Relaxed structures: Pm-3m ScAl3(100) on P63/mmc CrSb(10-10)

4 cells of ScAl3(100) on 3 of CrSb(10-10), with [010] along [1-210]; the film is strained by +2.0% and +1.1% in the plane and −0.8% along its normal. The learned potential PET-MAD placed the film on the substrate, for up to three pairs of terminations. DFT then relaxed up to 6 Å on each side of the interface, with the rest of the substrate held and the rest of the film rigid, and the same atoms of each slab alone.

The interface (36 Al, 24 Cr, 24 Sb and 12 Sc atoms), relaxed in r2SCAN+rVV10:
96
Lattice="4.1609 0 0 0 16.5028 0 0 0 38.4" pbc="T T F"
Sb 0 1.375 6.737
Sb 0 6.876 6.737
Sb 0 12.377 6.737
Cr 2.08 0 7.938
Cr 2.08 2.751 7.938
Cr 2.08 5.501 7.938
Cr 2.08 8.251 7.938
Cr 2.08 11.002 7.938
Cr 2.08 13.752 7.938
Sb 0 4.126 9.139
Sb 0 9.627 9.139
Sb 0 15.128 9.139
Sb 2.08 1.375 10.34
Sb 2.08 6.876 10.34
Sb 2.08 12.377 10.34
Cr 0 0 11.542
Cr 0 2.751 11.542
Cr 0 5.501 11.542
Cr 0 8.251 11.542
Cr 0 11.002 11.542
Cr 0 13.752 11.542
Sb 2.08 4.126 12.743
Sb 2.08 9.627 12.743
Sb 2.08 15.128 12.743
Sb 0 1.375 13.944
Sb 0 6.876 13.944
Sb 0 12.377 13.944
Cr 2.081 5.461 15.121
Cr 2.08 8.245 15.136
Cr 2.08 11.008 15.136
Cr 2.08 13.794 15.117
Cr 2.081 0.023 15.165
Cr 2.08 2.729 15.164
Sb 0 9.624 16.349
Sb 0 4.075 16.409
Sb 0 15.175 16.407
Sb 2.08 6.787 17.46
Sb 2.08 12.475 17.455
Sb 2.081 1.377 17.592
Cr 0 8.113 18.727
Cr 0 11.142 18.711
Cr 0 5.506 18.792
Cr 0 13.75 18.797
Cr 0 0.014 18.897
Cr 0 2.736 18.907
Sb 2.08 9.631 19.419
Sb 2.081 4.214 20.227
Sb 2.081 15.055 20.226
Al 2.083 6.952 20.432
Al 2.082 12.312 20.407
Al 2.081 1.383 20.629
Al 0.001 2.897 21.638
Al 0.001 16.391 21.634
Al 0.002 7.687 21.75
Al 0.002 11.644 21.755
Al 2.083 9.665 21.981
Sc 2.082 3.457 23.536
Sc 2.082 15.872 23.532
Al 0.002 5.502 23.582
Al 0.002 13.826 23.582
Sc 2.082 7.518 23.697
Sc 2.082 11.806 23.698
Al 0.001 1.41 23.846
Al 0.002 9.662 23.763
Al 2.082 5.497 25.637
Al 2.082 13.83 25.635
Al 2.082 1.412 25.664
Al 0.002 3.497 25.663
Al 0.002 7.552 25.69
Al 2.082 9.662 25.705
Al 0.002 11.774 25.69
Al 0.002 15.828 25.663
Al 0.003 1.413 27.71
Sc 2.082 3.474 27.698
Al 0.003 5.539 27.71
Sc 2.082 7.6 27.698
Al 0.003 9.665 27.71
Sc 2.082 11.726 27.698
Al 0.003 13.79 27.71
Sc 2.082 15.852 27.698
Al 2.082 1.413 29.76
Al 0.003 3.479 29.76
Al 2.082 5.539 29.76
Al 0.003 7.604 29.76
Al 2.082 9.665 29.76
Al 0.003 11.73 29.76
Al 2.082 13.79 29.76
Al 0.003 15.856 29.76
Sc 2.082 3.476 31.747
Sc 2.082 7.602 31.747
Sc 2.082 11.727 31.747
Sc 2.082 15.853 31.747
Al 0.001 1.414 31.77
Al 0.001 5.54 31.77
Al 0.001 9.666 31.77
Al 0.001 13.791 31.77

The strained slab of Pm-3m ScAl3(100) alone (36 Al and 12 Sc atoms), relaxed in r2SCAN+rVV10:
48
Lattice="4.1609 0 0 0 16.5028 0 0 0 24" pbc="T T F"
Al 2.085 1.413 6.864
Al 0.004 3.476 6.88
Al 2.085 5.538 6.864
Al 0.004 7.602 6.88
Al 2.085 9.664 6.864
Al 0.004 11.727 6.88
Al 2.085 13.79 6.864
Al 0.004 15.854 6.88
Al 0.004 1.413 8.911
Al 0.004 5.539 8.911
Al 0.004 9.664 8.911
Al 0.004 13.79 8.911
Sc 2.085 3.476 8.959
Sc 2.085 7.601 8.959
Sc 2.085 11.727 8.959
Sc 2.085 15.853 8.959
Al 2.085 1.412 10.994
Al 0.004 3.476 10.982
Al 2.085 5.538 10.994
Al 0.004 7.601 10.982
Al 2.085 9.664 10.994
Al 0.004 11.727 10.982
Al 2.085 13.79 10.994
Al 0.004 15.853 10.982
Al 0.005 1.413 13.027
Sc 2.084 3.475 13.015
Al 0.005 5.539 13.027
Sc 2.084 7.601 13.015
Al 0.005 9.665 13.027
Sc 2.084 11.726 13.015
Al 0.005 13.791 13.027
Sc 2.084 15.852 13.015
Al 2.084 1.414 15.077
Al 0.005 3.479 15.077
Al 2.084 5.539 15.077
Al 0.005 7.605 15.077
Al 2.084 9.665 15.077
Al 0.005 11.731 15.077
Al 2.084 13.791 15.077
Al 0.005 15.856 15.077
Al 0.004 1.415 17.087
Sc 2.084 3.477 17.064
Al 0.004 5.541 17.087
Sc 2.084 7.602 17.064
Al 0.004 9.666 17.087
Sc 2.084 11.728 17.064
Al 0.004 13.792 17.087
Sc 2.084 15.854 17.064

The interface (36 Al, 24 Cr, 24 Sb and 12 Sc atoms), relaxed in r2SCAN+rVV10:
96
Lattice="4.1609 0 0 0 16.5028 0 0 0 38.4" pbc="T T F"
Sb 0 1.375 6.52
Sb 0 6.876 6.52
Sb 0 12.377 6.52
Cr 2.08 0 7.721
Cr 2.08 2.751 7.721
Cr 2.08 5.501 7.721
Cr 2.08 8.251 7.721
Cr 2.08 11.002 7.721
Cr 2.08 13.752 7.721
Sb 0 4.126 8.922
Sb 0 9.627 8.922
Sb 0 15.128 8.922
Sb 2.08 1.375 10.123
Sb 2.08 6.876 10.123
Sb 2.08 12.377 10.123
Cr 0 0 11.324
Cr 0 2.751 11.324
Cr 0 5.501 11.324
Cr 0 8.251 11.324
Cr 0 11.002 11.324
Cr 0 13.752 11.324
Sb 2.08 4.126 12.525
Sb 2.08 9.627 12.525
Sb 2.08 15.128 12.525
Sb 0 1.375 13.727
Sb 0 6.876 13.727
Sb 0 12.377 13.727
Cr 2.08 2.764 14.925
Cr 2.08 5.5 14.934
Cr 2.08 8.239 14.927
Cr 2.08 11.012 14.914
Cr 2.08 13.746 14.912
Cr 2.08 16.501 14.913
Sb 0 9.637 16.082
Sb 0 15.097 16.102
Sb 0 4.15 16.162
Sb 2.079 1.389 17.293
Sb 2.08 6.834 17.343
Sb 2.08 12.405 17.318
Cr 4.16 0.045 18.438
Cr 4.159 2.666 18.541
Cr 0 8.234 18.459
Cr 0 11.044 18.487
Cr 4.16 13.691 18.603
Cr 4.16 5.581 18.689
Sb 2.078 4.019 19.644
Sb 2.082 9.618 19.627
Sb 2.079 15.252 19.585
Sc 4.154 7.894 21.576
Sc 4.152 11.908 21.564
Sc 4.155 16.087 21.639
Sc 4.156 3.739 21.721
Al 2.074 1.664 21.755
Al 2.074 5.827 21.8
Al 2.073 13.99 21.954
Al 2.072 9.906 22.195
Al 4.155 1.663 23.718
Al 2.074 3.721 23.739
Al 4.154 5.787 23.722
Al 4.154 14.041 23.737
Al 2.074 16.114 23.731
Al 2.074 7.794 23.771
Al 4.153 9.899 23.816
Al 2.073 12.001 23.784
Al 2.074 1.663 25.776
Sc 4.154 3.724 25.788
Al 2.074 5.769 25.796
Sc 4.154 7.827 25.804
Al 2.073 9.9 25.804
Sc 4.154 11.987 25.798
Al 2.073 14.061 25.793
Sc 4.154 16.104 25.789
Al 4.153 1.659 27.835
Al 2.074 3.724 27.835
Al 4.153 5.785 27.835
Al 2.074 7.85 27.835
Al 4.153 9.91 27.835
Al 2.074 11.975 27.835
Al 4.153 14.036 27.835
Al 2.074 16.101 27.835
Sc 4.152 3.722 29.844
Sc 4.152 7.847 29.844
Sc 4.152 11.973 29.844
Sc 4.152 16.099 29.844
Al 2.073 1.661 29.905
Al 2.073 5.787 29.905
Al 2.073 9.913 29.905
Al 2.073 14.039 29.905
Al 4.157 1.657 31.916
Al 2.072 3.726 31.914
Al 4.157 5.782 31.916
Al 2.072 7.851 31.914
Al 4.157 9.908 31.916
Al 2.072 11.977 31.914
Al 4.157 14.034 31.916
Al 2.072 16.103 31.914

The strained slab of Pm-3m ScAl3(100) alone (36 Al and 12 Sc atoms), relaxed in r2SCAN+rVV10:
48
Lattice="4.1609 0 0 0 16.5028 0 0 0 24" pbc="T T F"
Sc 4.149 3.731 6.884
Sc 4.149 7.856 6.884
Sc 4.149 11.982 6.884
Sc 4.149 16.108 6.884
Al 2.069 1.668 6.987
Al 2.069 5.793 6.987
Al 2.069 9.919 6.987
Al 2.069 14.045 6.987
Al 4.149 1.668 8.909
Al 2.069 3.73 8.903
Al 4.149 5.793 8.909
Al 2.069 7.856 8.903
Al 4.149 9.919 8.909
Al 2.069 11.982 8.903
Al 4.149 14.045 8.909
Al 2.069 16.108 8.903
Al 2.069 1.668 10.966
Sc 4.149 3.73 10.965
Al 2.069 5.793 10.966
Sc 4.149 7.856 10.965
Al 2.069 9.919 10.966
Sc 4.149 11.982 10.965
Al 2.069 14.045 10.966
Sc 4.149 16.108 10.965
Al 4.149 1.667 13.004
Al 2.07 3.732 13.005
Al 4.149 5.792 13.004
Al 2.07 7.857 13.005
Al 4.149 9.918 13.004
Al 2.07 11.983 13.005
Al 4.149 14.044 13.004
Al 2.07 16.109 13.005
Sc 4.148 3.729 15.014
Sc 4.148 7.855 15.014
Sc 4.148 11.981 15.014
Sc 4.148 16.106 15.014
Al 2.069 1.669 15.074
Al 2.069 5.795 15.074
Al 2.069 9.92 15.074
Al 2.069 14.046 15.074
Al 4.152 1.665 17.086
Al 2.067 3.733 17.084
Al 4.152 5.79 17.086
Al 2.067 7.859 17.084
Al 4.152 9.916 17.086
Al 2.067 11.985 17.084
Al 4.152 14.042 17.086
Al 2.067 16.11 17.084
